Crystal record: CaMgAsBr (P4/nmm)

This crystal was modelled from BaMgAsF (P4/nmm; itself a constructed crystal) by replacing F by Br, then replacing Ba by Ca.

We optimised the atoms and lattice with plane-wave r2SCAN in our DFT code, keeping the symmetry. We then ran the hybrid HSE06 (VASP) on the result. For comparison we relaxed it with PBEsol (our DFT code).

Computing times, on virtual CPUs of a shared AMD EPYC server
Method | k-points | One run
r2SCAN (our DFT code) | 6×6×3 | 38 s on 1 CPU
PBEsol (our DFT code) | 6×6×3 | 18 s on 1 CPU
GLLB-SC (GPAW) | 6×6×3 | not given
TASK (GPAW) | 6×6×3 | not given
PBE0-1/3 (VASP) | 3×3×2 | not given
HSE06 (VASP) | 3×3×2 | not given
One run is the wall time to compute the 8-atom cell from scratch, at fixed geometry with those k-points, plus any analysis of its bands, orbitals and charges, which differs between methods.

A machine-learned potential finds that this structure, once disturbed, distorts and gains at least 89 meV per atom. The formation energy's elemental references include the Br2 molecule.

Property | r2SCAN | HSE06 | PBEsol
Band gap (eV) | 1.79 | 1.97 | 1.30
Formation energy (eV/atom) | −1.381 | n/a | −1.210
Volume per atom (Å³) | 25.10 | n/a | 24.25
Bulk modulus (GPa) | n/a | n/a | 38
Harmonic-mean electron mass (m_e) | 0.404 | n/a | 0.347

In r2SCAN the gap is indirect; the valence edge is mainly As p. TASK in the program GPAW disagrees on the harmonic-mean electron mass, giving 0.823 m_e. PBE0-1/3 typically makes a semiconductor's gap 1.1 eV too wide. The hybrid PBE0-1/3 in the program VASP disagrees on the band gap, giving 3.06 eV.

At 0 K, r2SCAN finds a vibration that is very soft or unstable, though local-orbital optB88-vdW in the program SIESTA finds no imaginary vibration at the zone centre.

The crystal is tetragonal (P4/nmm). Its primitive cell in extended XYZ format, in Å:
8
Lattice="0 -3.2505 3.2505 0 3.2505 3.2505 -9.5022 0 0" pbc="T T T"
Br -4.751 0 0
Br -4.751 0 3.251
Mg 0 0 0
Mg 0 0 3.251
As -8.073 -1.625 1.625
As -1.429 1.625 1.625
Ca -2.955 -1.625 1.625
Ca -6.547 1.625 1.625